Relaxed point defects in SrWN3 (P21/c)

Each is one defect in a periodic cell, named by the atoms that it adds and removes. Nearby atoms may have rearranged, and its site needn't be the most stable one. Unless it was free, the lattice is the bulk crystal's, which may come from another functional.

One interstitial N atom (N49Sr16W16, charge -3), loosely relaxed in r2SCAN+rVV10:
81
Lattice="-6.027 0 -9.4394 7.0988 -10.0485 -0.0069 -7.0988 -10.0485 0.0069" pbc="T T T"
N -6.113 -2.674 -9.423
N 0.562 -9.587 -9.082
N -6.466 -14.856 -9.018
N -6.46 -9.795 -9.016
N -6.362 -5.359 -8.7
Sr -3.913 -13.632 -8.58
Sr -3.81 -3.484 -8.62
Sr -11.056 -8.402 -8.501
Sr -3.983 -8.406 -8.538
N -8.438 -12.737 -7.989
N -1.534 -12.722 -8.033
N -1.444 -7.688 -7.975
W -6.823 -3.552 -8.001
N -8.498 -7.762 -7.945
N -3.477 -15.814 -7.465
W -7.069 -14.011 -7.472
W -7.106 -8.975 -7.471
W -0.038 -8.935 -7.467
N -10.393 -10.651 -7.41
N -3.363 -10.563 -7.393
N -3.314 -5.626 -7.376
W -1.974 -16.427 -6.67
N -5.679 -13.183 -6.734
W -1.996 -11.477 -6.695
N -5.742 -8.153 -6.683
N 1.339 -8.139 -6.659
N -5.62 -3.225 -6.677
W -9.023 -11.488 -6.635
W -1.947 -6.447 -6.6
N -0.763 -15.082 -6.374
N -0.519 -10.301 -6.199
N -7.632 -10.262 -6.107
N -0.529 -5.191 -6.098
Sr -5.385 -5.752 -5.898
Sr 1.974 -11.102 -5.634
Sr -5.101 -16.05 -5.502
Sr -5.078 -11.008 -5.514
N -2.615 -12.283 -5.142
N -2.587 -7.355 -5.12
N -2.546 -2.299 -5.122
N -2.488 -17.198 -5.029
N -3.417 -17.748 -4.27
N -3.479 -12.812 -4.308
N -3.489 -7.895 -4.336
N -3.444 -2.771 -4.295
Sr -0.967 -14.083 -4.005
Sr -0.91 -9.076 -3.881
Sr -7.928 -9.125 -3.784
Sr -0.907 -4.035 -3.753
N 1.629 -9.873 -3.323
N -5.522 -4.842 -3.348
N -5.511 -14.81 -3.184
N -5.379 -9.993 -3.108
N -7.5 -11.816 -2.766
W 3.038 -8.598 -2.8
W -4.114 -3.623 -2.794
N -0.298 -17.002 -2.678
W -4.056 -13.624 -2.745
N -0.324 -11.924 -2.73
W -4.05 -8.666 -2.745
N -0.273 -6.947 -2.742
N 4.445 -9.406 -2.075
W 1.085 -16.153 -1.966
N -2.657 -14.467 -2.011
W 1.067 -11.111 -1.966
N -2.608 -9.365 -1.953
N -2.768 -4.482 -2.001
W 1.099 -6.148 -1.905
W -6.156 -11.221 -1.764
N 2.433 -12.399 -1.46
N -4.544 -12.324 -1.442
N 2.545 -7.371 -1.41
N -4.626 -7.349 -1.446
Sr -2.065 -16.644 -0.865
Sr -2.06 -11.552 -0.862
Sr 4.916 -11.523 -0.85
Sr -2.005 -6.649 -0.834
N -6.741 -9.979 -0.508
N 0.454 -15.328 -0.422
N 0.458 -10.271 -0.421
N 0.478 -5.583 -0.282

One interstitial N atom (N49Sr16W16, charge +2, atomic moments summing to 0.7 μB), loosely relaxed in r2SCAN+rVV10:
81
Lattice="-6.027 0 -9.4394 7.0988 -10.0485 -0.0069 -7.0988 -10.0485 0.0069" pbc="T T T"
N -6.539 -14.861 -9.018
N -6.544 -9.833 -9.043
N -6.488 -4.831 -9.048
N 0.919 -9.975 -8.883
N -10.89 -10.786 -8.841
Sr -3.947 -3.635 -8.686
Sr -3.93 -8.539 -8.577
Sr -3.95 -13.552 -8.545
Sr -11.073 -8.093 -8.51
N -1.357 -12.781 -8.036
N -1.337 -7.845 -8.043
N -8.514 -7.734 -7.974
N -8.6 -12.689 -7.934
W -7.167 -13.998 -7.503
N -3.306 -10.734 -7.475
N -10.765 -10.649 -7.513
W -7.13 -8.995 -7.502
W 0.069 -9.027 -7.477
N -3.274 -5.754 -7.499
W -7.069 -3.985 -7.509
N -3.305 -15.717 -7.4
N -5.78 -13.186 -6.76
N -5.639 -3.198 -6.797
W -1.91 -11.526 -6.701
W -9.147 -11.438 -6.686
N -5.723 -8.242 -6.718
W -1.894 -6.538 -6.705
W -1.905 -16.505 -6.617
N 1.324 -8.117 -6.642
N -7.725 -10.277 -6.17
N -0.581 -5.206 -6.152
N -0.541 -10.267 -6.15
N -7.596 -5.226 -6.132
Sr -5.121 -16.002 -5.593
Sr -5.081 -11.015 -5.637
Sr -5.081 -6.028 -5.613
Sr 1.855 -11.106 -5.525
N -2.523 -12.418 -5.209
N -2.541 -7.353 -5.176
N -2.546 -17.337 -5.095
N -2.785 -2.005 -5.139
N -3.444 -12.957 -4.457
N -3.477 -7.773 -4.358
N -3.47 -17.828 -4.305
N -3.427 -2.722 -4.281
Sr -0.906 -9.07 -3.88
Sr -0.896 -14.122 -3.844
Sr -8.046 -9.101 -3.838
Sr -0.907 -3.981 -3.826
N -5.547 -14.909 -3.339
N -5.499 -9.853 -3.277
N 1.6 -9.871 -3.265
N -5.472 -4.813 -3.275
W -4.067 -13.758 -2.918
W -4.09 -8.577 -2.804
W 2.996 -8.616 -2.78
W -4.089 -3.566 -2.76
N -0.27 -16.974 -2.72
N -0.345 -11.929 -2.715
N -0.344 -6.937 -2.703
N -7.446 -11.792 -2.518
N -2.711 -9.399 -2.074
N -2.73 -14.534 -2.046
N 4.39 -9.386 -1.985
W 1.052 -6.128 -1.971
N -2.688 -4.361 -2.007
W 1.076 -16.125 -1.938
W -5.925 -11.111 -1.925
W 1.036 -11.131 -1.935
N -4.622 -12.402 -1.702
N -4.605 -7.296 -1.45
N 2.43 -12.396 -1.419
N 2.443 -7.359 -1.441
Sr -2.105 -16.674 -0.902
Sr -2.165 -11.545 -0.922
Sr -2.083 -6.55 -0.876
Sr 4.893 -11.557 -0.826
N 0.422 -15.349 -0.365
N 0.403 -10.305 -0.401
N 0.443 -5.283 -0.444
N -6.147 -10.459 -0.023

One interstitial N atom (N49Sr16W16, charge -2, atomic moments summing to 0.7 μB), loosely relaxed in r2SCAN+rVV10:
81
Lattice="-6.027 0 -9.4394 7.0988 -10.0485 -0.0069 -7.0988 -10.0485 0.0069" pbc="T T T"
N -6.129 -2.671 -9.338
N 0.559 -9.59 -9.082
N -6.468 -14.862 -9.009
N -6.451 -9.792 -9.036
N -6.494 -5.294 -8.874
Sr -3.915 -13.621 -8.571
Sr -3.798 -3.429 -8.58
Sr -3.969 -8.464 -8.54
Sr -11.063 -8.414 -8.501
N -8.415 -12.718 -7.976
N -1.541 -12.716 -7.973
N -8.504 -7.767 -7.989
N -1.463 -7.693 -7.983
W -6.848 -3.542 -7.911
N -3.438 -15.804 -7.462
W -7.071 -14.019 -7.464
W -7.1 -8.964 -7.498
W -0.045 -8.926 -7.473
N -10.388 -10.657 -7.405
N -3.397 -10.587 -7.368
N -3.338 -5.616 -7.395
W -1.939 -16.441 -6.693
N -5.67 -13.231 -6.703
W -2.014 -11.46 -6.654
N -5.747 -8.1 -6.739
N 1.33 -8.124 -6.669
W -9.005 -11.471 -6.625
W -1.974 -6.443 -6.616
N -5.599 -3.255 -6.637
N -0.69 -15.112 -6.414
N -0.525 -10.29 -6.199
N -7.615 -10.236 -6.112
N -0.551 -5.204 -6.105
Sr -5.308 -5.795 -5.771
Sr 1.983 -11.087 -5.626
Sr -5.089 -16.034 -5.525
Sr -5.106 -11.049 -5.505
N -2.607 -12.274 -5.097
N -2.624 -7.339 -5.131
N -2.534 -2.283 -5.112
N -2.45 -17.215 -5.048
N -3.39 -17.756 -4.296
N -3.482 -12.808 -4.279
N -3.529 -7.877 -4.349
N -3.431 -2.77 -4.291
Sr -0.959 -14.096 -4.004
Sr -0.911 -9.085 -3.903
Sr -7.928 -9.118 -3.785
Sr -0.918 -4.031 -3.776
N 1.644 -9.871 -3.343
N -5.515 -4.828 -3.319
N -5.518 -14.828 -3.183
N -5.4 -10.002 -3.126
W -4.073 -8.674 -2.764
W 3.048 -8.605 -2.831
N -0.257 -6.946 -2.757
W -4.097 -3.616 -2.782
N -0.303 -16.984 -2.689
W -4.059 -13.631 -2.726
N -0.302 -11.93 -2.732
N -7.497 -11.842 -2.735
N 4.429 -9.409 -2.064
W 1.081 -16.153 -1.956
N -2.655 -14.466 -2.004
W 1.087 -11.112 -1.974
N -2.615 -9.362 -1.99
N -2.752 -4.487 -1.999
W 1.108 -6.157 -1.923
W -6.146 -11.215 -1.768
N -4.639 -7.367 -1.453
N 2.452 -12.392 -1.448
N -4.551 -12.332 -1.425
N 2.512 -7.362 -1.448
Sr -2.056 -16.634 -0.859
Sr -2.052 -11.547 -0.869
Sr -2.081 -6.716 -0.9
Sr 4.931 -11.53 -0.817
N -6.732 -9.988 -0.497
N 0.454 -15.341 -0.406
N 0.47 -10.262 -0.439
N 0.479 -5.522 -0.281

Sr in place of one W atom (N48Sr17W15, charge -2, atomic moments summing to 1.4 μB), loosely relaxed in r2SCAN+rVV10:
80
Lattice="-6.027 0 -9.4394 7.0988 -10.0485 -0.0069 -7.0988 -10.0485 0.0069" pbc="T T T"
N 0.707 -9.697 -9.182
N -6.436 -14.901 -9.045
N -6.509 -9.824 -9.047
N -6.476 -4.942 -9.014
Sr -3.902 -13.633 -8.574
Sr -4.004 -8.417 -8.642
Sr -11.132 -8.468 -8.544
Sr -3.915 -3.664 -8.495
N -1.995 -6.914 -8.217
N -1.403 -12.826 -8.093
N -8.524 -12.871 -7.997
N -8.516 -7.72 -8.042
N -10.343 -10.699 -7.579
W -7.105 -3.98 -7.555
W -7.048 -14.031 -7.523
W -7.149 -8.99 -7.53
N -3.365 -15.756 -7.382
N -2.951 -10.328 -7.394
Sr -0.576 -8.83 -7.321
N -5.719 -13.059 -6.864
N -5.764 -3.056 -6.879
N -5.742 -8.196 -6.776
W -1.933 -16.528 -6.666
W -9.037 -11.524 -6.703
W -1.925 -11.619 -6.618
N 1.571 -8.385 -6.49
W -2.096 -6.187 -6.539
N -3.451 -5.053 -6.482
N -7.634 -10.284 -6.195
N -0.571 -15.246 -6.143
N -0.425 -5.212 -6.136
N -0.556 -10.79 -5.776
Sr -5.017 -10.879 -5.719
Sr 1.973 -10.89 -5.718
Sr -5.133 -16.191 -5.556
N -2.943 -12.575 -5.38
Sr -5.331 -6.151 -5.388
N -2.416 -7.589 -5.29
N -2.494 -17.434 -5.156
N -2.597 -2.177 -5.126
N -3.402 -17.969 -4.376
N -3.698 -12.889 -4.371
N -3.339 -7.952 -4.406
N -3.488 -2.589 -4.267
Sr -0.959 -13.929 -3.938
Sr -7.987 -9.179 -3.863
Sr -0.932 -3.973 -3.916
Sr -0.876 -9.188 -3.803
N -5.454 -9.864 -3.385
N -5.57 -14.923 -3.279
N 1.59 -14.778 -3.291
N 1.65 -9.94 -3.252
N -0.215 -16.989 -2.852
W -4.04 -8.659 -2.852
W -4.159 -13.677 -2.782
W 3.059 -8.692 -2.824
W -4.075 -3.533 -2.788
N -7.408 -11.902 -2.745
N -0.368 -6.969 -2.679
N -0.337 -11.945 -2.566
N -2.7 -14.47 -2.134
N -2.684 -4.398 -2.088
W 1.108 -16.141 -2.003
W -5.97 -11.144 -2.002
N -2.705 -9.498 -2.011
N 4.453 -9.432 -1.99
W 1.044 -6.17 -1.963
W 1.096 -11.154 -1.874
N 2.487 -7.382 -1.566
N -4.574 -7.309 -1.543
N -4.658 -12.424 -1.389
N 2.497 -12.388 -1.373
Sr -2.065 -16.587 -1.002
Sr -2.133 -6.571 -0.902
Sr -2.163 -11.615 -0.814
Sr 5.068 -11.576 -0.842
N -6.65 -10.198 -0.547
N 0.481 -15.368 -0.446
N 0.504 -10.273 -0.357
N 0.518 -5.418 -0.342

Sr in place of one W atom (N48Sr17W15, charge -4), loosely relaxed in r2SCAN+rVV10:
80
Lattice="-6.027 0 -9.4394 7.0988 -10.0485 -0.0069 -7.0988 -10.0485 0.0069" pbc="T T T"
N 0.771 -9.842 -9.217
N -6.446 -14.864 -9.086
N -6.507 -9.813 -9.027
N -6.48 -4.89 -9.003
Sr -3.891 -13.625 -8.574
Sr -3.996 -8.426 -8.598
Sr -11.284 -8.53 -8.474
Sr -4.002 -3.41 -8.523
N -1.92 -7.017 -8.226
N -1.423 -12.809 -8.095
N -8.512 -12.825 -8.028
N -8.529 -7.734 -8.012
W -7.048 -13.997 -7.555
N -10.371 -10.743 -7.532
W -7.149 -8.98 -7.505
Sr -0.504 -8.917 -7.467
W -7.134 -3.96 -7.533
N -3.38 -15.749 -7.367
N -3.055 -10.361 -7.336
N -5.713 -13.024 -6.912
N -5.752 -8.169 -6.753
N -3.494 -5.07 -6.756
N -5.825 -3.032 -6.801
W -9.025 -11.531 -6.689
W -1.958 -16.533 -6.647
W -1.969 -11.628 -6.596
W -2.099 -6.166 -6.62
N 1.552 -8.378 -6.47
N -7.65 -10.263 -6.167
N -0.458 -5.147 -6.166
N -0.586 -15.259 -6.146
Sr -5.043 -10.931 -5.696
N -0.626 -10.782 -5.736
Sr 1.928 -10.748 -5.708
Sr -5.167 -16.317 -5.564
N -2.953 -12.63 -5.382
Sr -5.278 -6.083 -5.446
N -2.476 -7.427 -5.248
N -2.462 -17.391 -5.086
N -2.564 -2.234 -5.127
N -3.728 -12.911 -4.372
N -3.393 -7.84 -4.386
N -3.328 -17.895 -4.254
N -3.45 -2.662 -4.274
Sr -0.922 -13.899 -3.97
Sr -0.852 -9.081 -3.882
Sr -0.927 -4.069 -3.882
Sr -7.98 -9.17 -3.821
N -5.434 -9.842 -3.413
N 1.601 -14.787 -3.31
N -5.574 -14.966 -3.244
N 1.649 -9.913 -3.231
W -4.052 -8.631 -2.855
N -0.211 -16.997 -2.823
W -4.136 -13.722 -2.776
N -7.386 -11.992 -2.846
W 3.068 -8.677 -2.777
W -4.067 -3.549 -2.778
N -0.327 -11.94 -2.562
N -0.376 -6.96 -2.616
N -2.637 -14.513 -2.207
W -5.941 -11.213 -2.093
N -2.666 -9.452 -2.07
W 1.126 -16.144 -2.005
N 4.444 -9.477 -1.972
N -2.712 -4.449 -2.045
W 1.096 -11.138 -1.866
W 1.053 -6.17 -1.908
N 2.493 -7.391 -1.495
N -4.583 -7.322 -1.503
N -4.547 -12.464 -1.395
N 2.496 -12.381 -1.383
Sr -2.048 -16.591 -1.002
Sr 5.195 -11.59 -0.875
Sr -2.15 -6.609 -0.859
Sr -2.168 -11.573 -0.847
N -6.597 -10.388 -0.606
N 0.487 -15.334 -0.471
N 0.501 -10.268 -0.342
N 0.525 -5.371 -0.311

Sr in place of one W atom (N48Sr17W15, charge -1, atomic moments summing to 0.7 μB), loosely relaxed in r2SCAN+rVV10:
80
Lattice="-6.027 0 -9.4394 7.0988 -10.0485 -0.0069 -7.0988 -10.0485 0.0069" pbc="T T T"
N -6.419 -14.93 -9.047
N -6.455 -9.816 -9.021
N -6.52 -5.043 -8.987
N 0.751 -9.639 -8.923
Sr -10.763 -8.55 -8.839
Sr -4.093 -8.377 -8.671
Sr -3.856 -13.636 -8.628
Sr -3.726 -3.956 -8.456
N -2.254 -6.593 -8.186
N -1.347 -12.82 -8.063
N -8.43 -7.724 -8.044
N -8.427 -12.932 -7.882
N 1.358 -9.154 -7.793
N -10.127 -10.662 -7.615
W -7.072 -4.012 -7.551
N -3.327 -15.792 -7.465
W -6.978 -14.13 -7.474
W -7.089 -8.998 -7.495
N -2.989 -10.404 -7.436
Sr -0.95 -8.777 -7.357
N -5.641 -3.188 -6.916
N -5.6 -13.237 -6.778
N -5.711 -8.145 -6.754
W -1.904 -16.537 -6.695
W -1.916 -11.633 -6.597
W -8.929 -11.527 -6.647
W -2.075 -6.123 -6.399
N -0.584 -15.233 -6.121
N -7.51 -10.31 -6.144
N -0.265 -5.387 -6.107
N -3.247 -4.849 -6.039
Sr 1.957 -10.942 -5.942
N -0.579 -10.698 -5.818
Sr -4.99 -10.95 -5.675
Sr -4.902 -15.696 -5.438
Sr -5.327 -6.065 -5.394
N -2.89 -12.584 -5.309
N -2.435 -7.684 -5.344
N -2.551 -17.411 -5.197
N -2.589 -2.073 -5.07
N -3.56 -17.909 -4.496
N -3.328 -8.078 -4.447
N -3.657 -12.968 -4.328
N -3.492 -2.47 -4.223
Sr -1.005 -13.967 -3.863
Sr -7.978 -9.13 -3.876
Sr -1 -3.931 -3.903
Sr -0.97 -9.272 -3.722
N 1.547 -14.702 -3.309
N -5.511 -9.91 -3.333
N 1.599 -9.938 -3.336
N -5.632 -14.84 -3.176
N -0.286 -16.898 -2.881
W -4.082 -8.688 -2.879
W 2.991 -8.671 -2.909
W -4.1 -3.474 -2.796
W -4.184 -13.634 -2.687
N -0.403 -6.973 -2.738
N -0.358 -1.875 -2.575
N -0.391 -11.922 -2.544
W 1.078 -16.089 -2.056
N 4.413 -9.371 -2.095
N -2.735 -4.372 -2.086
N -2.748 -14.443 -1.995
W 0.997 -6.189 -1.969
W -6.025 -11.111 -1.884
W 1.069 -11.128 -1.911
N -2.811 -9.495 -1.906
N -4.59 -7.262 -1.681
N 2.453 -7.387 -1.611
N 2.478 -12.334 -1.374
N -4.669 -12.391 -1.308
Sr -2.113 -16.587 -0.979
Sr -2.143 -6.54 -0.945
Sr 5.011 -11.453 -0.782
Sr -2.182 -11.631 -0.705
N 0.495 -15.365 -0.462
N 0.52 -10.231 -0.392
N -6.606 -10.146 -0.423
N 0.473 -5.53 -0.309

Sr in place of one W atom (N48Sr17W15, charge -3, atomic moments summing to 0.7 μB), loosely relaxed in r2SCAN+rVV10:
80
Lattice="-6.027 0 -9.4394 7.0988 -10.0485 -0.0069 -7.0988 -10.0485 0.0069" pbc="T T T"
N -6.436 -14.879 -9.067
N 0.773 -9.779 -9.132
N -6.508 -9.817 -9.039
N -6.481 -4.91 -9.014
Sr -3.901 -13.624 -8.566
Sr -11.164 -8.531 -8.568
Sr -4.012 -8.415 -8.626
Sr -3.974 -3.495 -8.527
N -1.96 -6.969 -8.223
N -1.419 -12.826 -8.085
N -8.513 -12.855 -8.012
N -8.526 -7.728 -8.034
N -10.354 -10.741 -7.56
W -7.045 -14.017 -7.536
W -7.151 -8.985 -7.519
W -7.126 -3.978 -7.541
N -3.386 -15.754 -7.366
N -2.993 -10.336 -7.365
Sr -0.559 -8.863 -7.409
N -5.719 -13.038 -6.878
N -5.749 -8.183 -6.765
N -5.807 -3.052 -6.826
W -1.955 -16.537 -6.659
W -9.021 -11.533 -6.699
W -1.948 -11.624 -6.598
W -2.109 -6.166 -6.584
N -3.489 -5.048 -6.637
N 1.615 -8.38 -6.536
N -7.639 -10.273 -6.182
N -0.59 -15.263 -6.145
N -0.441 -5.183 -6.148
N -0.597 -10.77 -5.752
Sr -5.02 -10.901 -5.703
Sr 1.947 -10.849 -5.727
Sr -5.16 -16.268 -5.571
N -2.95 -12.602 -5.378
Sr -5.305 -6.12 -5.417
N -2.445 -7.502 -5.267
N -2.489 -17.424 -5.127
N -2.58 -2.2 -5.127
N -3.715 -12.9 -4.37
N -3.357 -7.901 -4.392
N -3.377 -17.934 -4.317
N -3.47 -2.621 -4.274
Sr -0.932 -13.908 -3.959
Sr -0.919 -3.995 -3.896
Sr -7.985 -9.184 -3.834
Sr -0.895 -9.161 -3.814
N -5.441 -9.854 -3.391
N -5.578 -14.954 -3.278
N 1.606 -14.779 -3.302
N 1.638 -9.922 -3.25
N -0.206 -16.991 -2.841
W -4.15 -13.705 -2.781
N -7.417 -11.929 -2.775
W 3.054 -8.683 -2.798
W -4.052 -8.641 -2.85
W -4.063 -3.534 -2.782
N -0.363 -6.984 -2.655
N -0.331 -11.938 -2.565
N -2.658 -14.492 -2.184
N -2.687 -4.415 -2.069
W 1.123 -16.138 -2.007
W -5.966 -11.169 -2.025
N -2.699 -9.477 -2.026
N 4.439 -9.448 -1.976
W 1.097 -11.144 -1.871
W 1.048 -6.169 -1.943
N 2.491 -7.38 -1.531
N -4.571 -7.305 -1.521
N -4.585 -12.451 -1.398
N 2.502 -12.377 -1.376
Sr -2.052 -16.589 -1.005
Sr -2.13 -6.581 -0.889
Sr -2.173 -11.611 -0.832
Sr 5.143 -11.56 -0.833
N 0.487 -15.345 -0.462
N -6.617 -10.334 -0.524
N 0.501 -10.268 -0.353
N 0.515 -5.386 -0.339

Sr in place of one W atom (N48Sr17W15, charge +1, atomic moments summing to 0.7 μB), loosely relaxed in r2SCAN+rVV10:
80
Lattice="-6.027 0 -9.4394 7.0988 -10.0485 -0.0069 -7.0988 -10.0485 0.0069" pbc="T T T"
N -6.431 -14.921 -9.056
N -6.468 -9.842 -9.007
N -6.49 -4.992 -8.991
N 0.855 -9.681 -8.873
Sr -10.618 -8.55 -8.851
Sr -4.118 -8.392 -8.73
Sr -3.864 -13.69 -8.624
Sr -3.772 -3.905 -8.423
N -2.298 -6.576 -8.18
N -1.366 -12.815 -8.048
N -8.37 -7.689 -8.041
N -8.432 -12.925 -7.857
N 1.35 -9.051 -7.883
N -10.214 -10.676 -7.565
N -3.347 -15.846 -7.467
W -6.971 -14.119 -7.473
N -2.971 -10.389 -7.456
W -7.067 -8.994 -7.481
W -7.086 -4.006 -7.54
Sr -0.991 -8.764 -7.421
N -5.674 -3.184 -6.865
N -5.587 -13.248 -6.774
W -1.912 -16.553 -6.682
N -5.661 -8.187 -6.742
W -1.897 -11.596 -6.607
W -8.956 -11.512 -6.635
W -2.068 -6.115 -6.414
N -0.605 -15.233 -6.125
N -7.539 -10.294 -6.14
N -0.274 -5.401 -6.124
N -3.225 -4.857 -6.015
N -0.543 -10.618 -5.883
Sr 1.975 -10.995 -5.83
Sr -5.01 -10.952 -5.721
Sr -4.939 -15.846 -5.456
Sr -5.347 -6.06 -5.423
N -2.422 -7.705 -5.338
N -2.536 -17.446 -5.186
N -2.831 -12.472 -5.232
N -2.587 -2.06 -5.046
N -3.511 -17.979 -4.47
N -3.317 -8.057 -4.466
N -3.663 -12.86 -4.329
N -3.508 -2.461 -4.22
Sr -0.988 -13.983 -3.876
Sr -8.03 -9.149 -3.853
Sr -0.993 -3.919 -3.928
Sr -0.948 -9.301 -3.704
N 1.543 -14.745 -3.314
N -5.506 -9.911 -3.312
N 1.604 -9.945 -3.304
N -5.611 -14.83 -3.228
N -0.29 -16.927 -2.876
W -4.078 -8.695 -2.873
W 3.001 -8.688 -2.871
N -0.409 -6.947 -2.772
W -4.12 -3.495 -2.807
W -4.197 -13.61 -2.72
N -0.394 -11.925 -2.581
N -0.347 -1.861 -2.552
W 1.065 -16.114 -2.055
N -2.725 -4.341 -2.103
N -2.761 -14.402 -2.029
N 4.399 -9.373 -1.99
W 0.99 -6.16 -1.998
W 1.058 -11.153 -1.907
W -6.013 -11.102 -1.89
N -2.837 -9.51 -1.888
N -4.569 -7.274 -1.686
N 2.437 -7.359 -1.635
N 2.449 -12.384 -1.376
N -4.714 -12.395 -1.316
Sr -2.14 -16.539 -1.007
Sr -2.114 -6.484 -0.943
Sr 4.921 -11.557 -0.819
Sr -2.151 -11.681 -0.719
N 0.471 -15.383 -0.467
N 0.489 -10.281 -0.381
N -6.492 -10.096 -0.397
N 0.47 -5.49 -0.339

Sr in place of one N atom (N47Sr17W16, charge +1), loosely relaxed in r2SCAN+rVV10:
80
Lattice="-6.027 0 -9.4394 7.0988 -10.0485 -0.0069 -7.0988 -10.0485 0.0069" pbc="T T T"
N 0.637 -9.714 -9.104
N -6.432 -9.743 -8.999
N -6.437 -4.791 -9.039
Sr -3.645 -13.84 -8.66
Sr -11.158 -8.274 -8.578
Sr -3.93 -3.448 -8.562
Sr -3.925 -8.488 -8.526
N -1.392 -12.762 -8.047
N -8.421 -12.691 -8.035
N -8.509 -7.787 -8.036
N -1.422 -7.708 -8.035
N -10.302 -10.571 -7.549
W -0.046 -8.963 -7.54
W -7.071 -8.942 -7.465
W -7.09 -3.952 -7.522
N -3.327 -15.893 -7.392
N -3.377 -10.706 -7.4
N -3.237 -5.486 -7.349
N -5.576 -13.5 -7.094
W -7.313 -13.814 -6.916
W -1.971 -11.517 -6.684
N 1.293 -8.173 -6.672
N -5.739 -8.027 -6.746
W -1.908 -6.426 -6.655
N -5.734 -3.111 -6.728
W -1.892 -16.607 -6.642
W -9.028 -11.443 -6.633
N -0.557 -15.271 -6.203
N -0.583 -10.263 -6.228
N -7.581 -10.27 -6.146
N -0.5 -5.306 -5.892
Sr 2.016 -10.933 -5.699
Sr -5.095 -16.025 -5.574
Sr -5.161 -11.307 -5.624
Sr -5.108 -5.891 -5.59
N -2.64 -7.334 -5.239
N -2.524 -17.433 -5.105
N -2.549 -12.386 -5.147
N -2.655 -2.172 -5.111
N -3.617 -7.731 -4.463
N -3.493 -17.916 -4.359
N -3.393 -12.88 -4.277
N -3.497 -2.682 -4.26
Sr -0.932 -14.073 -3.975
Sr -0.818 -8.888 -4.02
Sr -8.002 -9.214 -3.876
Sr -0.967 -4.079 -3.634
N 1.514 -9.926 -3.358
N 1.498 -14.763 -3.258
N -5.404 -9.977 -3.318
N -5.405 -14.832 -3.227
W -4.091 -8.595 -2.905
N -0.199 -17.142 -2.846
W 2.945 -8.689 -2.846
W -3.975 -13.669 -2.707
N -0.301 -6.77 -2.736
W -4.188 -3.526 -2.742
N -7.412 -11.952 -2.622
N -0.536 -11.954 -2.385
N -2.554 -9.207 -2.264
N 4.351 -9.473 -2.081
W 1.121 -16.252 -2.03
N -2.621 -14.597 -1.957
W -5.992 -11.141 -1.921
W 0.957 -11.086 -1.913
W 1.133 -6.087 -1.932
N -2.881 -4.396 -1.888
N -4.526 -7.374 -1.502
N 2.46 -7.417 -1.491
N -4.557 -12.369 -1.407
N 2.299 -12.372 -1.378
Sr -1.972 -17.007 -1.004
Sr 4.984 -11.546 -0.855
Sr -2.076 -6.629 -0.894
Sr -2.468 -10.96 -0.669
Sr -0.792 -13.7 -0.505
N 0.421 -15.728 -0.449
N -6.601 -10.219 -0.431
N 0.519 -10.128 -0.405
N 0.528 -5.278 -0.377

Sr in place of one N atom (N47Sr17W16, charge +3), loosely relaxed in r2SCAN+rVV10:
80
Lattice="-6.027 0 -9.4394 7.0988 -10.0485 -0.0069 -7.0988 -10.0485 0.0069" pbc="T T T"
N -6.442 -9.839 -9.068
N 0.763 -9.664 -9.063
N -6.494 -14.832 -9.04
N -6.549 -4.876 -9.013
Sr -3.95 -13.446 -8.739
Sr -10.906 -8.619 -8.691
Sr -3.967 -8.555 -8.578
Sr -3.957 -3.54 -8.55
N -1.463 -7.781 -8.067
N -8.54 -12.878 -7.951
N -1.447 -12.786 -7.983
N -8.501 -7.81 -8.049
W -0.3 -9.188 -7.663
N -3.224 -15.664 -7.588
W -7.103 -14.076 -7.48
W -7.093 -9.025 -7.535
W -7.167 -4.033 -7.488
N -10.479 -10.759 -7.377
N -3.361 -10.753 -7.419
N -3.25 -5.624 -7.257
N -5.726 -13.146 -6.808
W -1.938 -16.565 -6.738
W -9.045 -11.541 -6.659
W -1.954 -11.508 -6.665
N -5.731 -8.206 -6.729
N -5.754 -3.271 -6.735
W -1.878 -6.535 -6.623
N -7.649 -10.285 -6.201
N -0.577 -15.341 -6.129
N -0.493 -10.225 -6.117
N -0.317 -5.419 -6.135
Sr -4.472 -14.9 -5.561
Sr 1.988 -11.261 -5.564
Sr -5.15 -10.967 -5.611
Sr -5.138 -6.03 -5.568
N -2.698 -17.287 -5.204
N -2.563 -12.32 -5.082
N -2.408 -7.466 -5.104
N -2.501 -2.324 -5.117
Sr 0.819 -7.502 -4.995
N -3.664 -17.686 -4.392
N -3.507 -12.818 -4.283
N -3.323 -7.918 -4.29
N -3.425 -2.805 -4.327
Sr -8.004 -8.998 -3.952
Sr -0.883 -14.1 -3.827
Sr -0.911 -4.031 -3.828
Sr -1.238 -9.588 -3.677
N 1.541 -9.743 -3.371
N -5.562 -9.826 -3.339
N -5.482 -4.805 -3.303
N -5.44 -14.923 -3.204
N -0.331 -16.893 -2.757
W -4.164 -8.625 -2.773
W 3.002 -8.571 -2.818
W -4.065 -3.589 -2.79
W -4.083 -13.612 -2.675
N -0.29 -11.893 -2.715
N -0.215 -7.085 -2.706
N -7.397 -11.956 -2.643
N 4.417 -9.416 -2.178
W 1.055 -16.108 -1.972
W -6.009 -11.105 -1.961
W 1.12 -11.067 -1.998
N -2.689 -4.401 -2.01
N -2.654 -14.349 -1.927
N -2.964 -9.582 -1.863
W 1.085 -6.158 -1.884
N 2.53 -12.29 -1.515
N -4.662 -7.322 -1.474
N -4.623 -12.344 -1.373
N 2.529 -7.344 -1.403
Sr -2.072 -16.594 -0.881
Sr 5.002 -11.549 -0.874
Sr -2.109 -6.581 -0.89
Sr -2.043 -11.728 -0.756
N 0.432 -15.27 -0.439
N -6.62 -10.252 -0.439
N 0.503 -10.289 -0.445
N 0.399 -5.353 -0.368
